Relaxed point defects in TiCo (Pm-3m)

Each is one defect in a periodic cell, named by the atoms that it adds and removes. Nearby atoms may have rearranged, and its site needn't be the most stable one. Unless it was free, the lattice is the bulk crystal's, which may come from another functional.

One Ti vacancy (Co32Ti31, net moment 26.2 μB), relaxed in r2SCAN+rVV10:
63
Lattice="5.9575 -5.9575 -5.9575 5.9575 5.9575 -5.9575 5.9575 5.9575 5.9575" pbc="T T T"
Ti 8.951 0.001 -8.932
Ti 8.928 2.985 -8.929
Ti 11.925 2.974 -8.939
Co 10.439 1.485 -7.464
Co 7.468 4.459 -7.454
Co 7.442 -1.508 -7.432
Co 7.439 1.492 -7.437
Co 10.398 4.49 -7.423
Co 13.406 4.472 -7.441
Ti 5.959 -0.03 -5.955
Ti 8.943 0.001 -5.964
Ti 8.94 2.993 -5.955
Ti 11.908 2.985 -5.955
Ti 5.956 3.06 -5.957
Ti 11.885 5.959 -5.955
Ti 14.975 5.956 -5.957
Ti 6.048 -3.224 -5.866
Ti 8.692 6.047 -5.866
Co 4.482 -1.508 -4.471
Co 7.441 -1.464 -4.473
Co 4.477 1.492 -4.474
Co 7.44 1.487 -4.473
Co 10.434 1.482 -4.464
Co 10.407 4.482 -4.471
Co 13.407 4.477 -4.474
Co 10.452 7.441 -4.473
Co 13.402 7.44 -4.473
Co 7.48 4.387 -4.434
Co 4.46 4.459 -4.446
Co 16.302 7.479 -4.434
Ti 6.048 6.047 -3.222
Ti 2.982 0.001 -2.963
Ti 5.95 0.001 -2.971
Ti 8.932 -0.013 -2.982
Ti 2.985 2.985 -2.986
Ti 5.958 2.993 -2.974
Ti 8.943 2.97 -2.971
Ti 11.916 2.982 -2.963
Ti 11.916 5.95 -2.971
Ti 8.932 5.967 -2.982
Ti 8.877 8.876 -3.037
Ti 11.903 8.932 -2.982
Co 4.45 1.485 -1.474
Co 7.45 1.482 -1.479
Co 10.417 1.51 -1.497
Co 10.448 4.44 -1.466
Co 4.491 4.49 -1.516
Co 7.442 4.482 -1.506
Co 7.441 7.441 -1.462
Co 10.43 7.448 -1.484
Co 10.387 10.387 -1.527
Co 11.844 11.844 -0.07
Ti 2.975 2.974 0.011
Ti 5.959 2.985 -0.006
Ti 8.951 2.982 0.002
Ti 8.943 5.95 0.002
Ti 5.959 5.959 -0.029
Ti 8.932 8.932 -0.011
Co 4.472 4.472 1.492
Co 7.439 4.477 1.493
Co 7.44 7.44 1.489
Ti 5.956 5.956 3.061
Co 7.48 7.479 4.388

One Co vacancy (Co31Ti32, net moment 25.5 μB), relaxed in r2SCAN+rVV10:
63
Lattice="5.9575 -5.9575 -5.9575 5.9575 5.9575 -5.9575 5.9575 5.9575 5.9575" pbc="T T T"
Ti 8.942 -0.002 -8.934
Co 10.432 1.489 -7.453
Co 7.447 -1.495 -7.441
Co 7.447 1.489 -7.447
Ti 8.939 -0.006 -5.96
Ti 8.939 2.985 -5.96
Ti 11.913 2.981 -5.963
Ti 5.998 -3.019 -5.917
Co 4.474 -1.495 -4.468
Co 7.447 -1.448 -4.468
Co 4.468 1.489 -4.468
Co 7.447 1.489 -4.468
Co 10.426 1.489 -4.468
Co 7.447 4.426 -4.468
Co 4.474 4.474 -4.468
Co 10.42 4.474 -4.468
Co 13.404 4.468 -4.468
Ti 2.985 -2.976 -2.976
Ti 5.998 -3.019 -3.019
Ti 2.981 -0.002 -2.973
Ti 5.955 -0.006 -2.976
Ti 8.939 -0.006 -2.976
Ti 2.981 2.981 -2.973
Ti 5.955 2.985 -2.976
Ti 8.939 2.985 -2.976
Ti 11.913 2.981 -2.973
Ti 5.998 5.998 -3.019
Ti 8.896 5.998 -3.019
Ti 11.909 5.955 -2.976
Co 1.489 -1.483 -1.483
Co 4.468 -1.489 -1.489
Co 7.447 -1.495 -1.495
Co 4.462 1.489 -1.483
Co 7.447 1.489 -1.489
Co 10.432 1.489 -1.483
Co 4.468 4.468 -1.489
Co 7.447 4.474 -1.495
Co 10.426 4.468 -1.489
Co 10.42 7.447 -1.495
Co 7.447 7.447 -1.448
Ti 0.041 0.041 0.041
Ti 2.938 0.041 0.041
Ti 5.952 -0.002 -0.002
Ti 8.942 -0.002 -0.002
Ti 2.938 2.938 0.041
Ti 5.952 2.981 -0.002
Ti 8.942 2.981 -0.002
Ti 5.955 5.955 -0.006
Ti 8.939 5.955 -0.006
Ti 11.913 5.952 -0.002
Ti 8.939 8.939 -0.006
Ti 11.913 8.942 -0.002
Co 4.51 1.489 1.489
Co 7.447 1.489 1.489
Co 10.384 1.489 1.489
Co 4.462 4.462 1.489
Co 7.447 4.468 1.489
Co 7.447 7.447 1.489
Ti 2.938 2.938 2.938
Ti 5.952 2.981 2.981
Ti 5.955 5.955 2.985
Co 7.447 7.447 4.426
Co 4.468 4.468 4.468
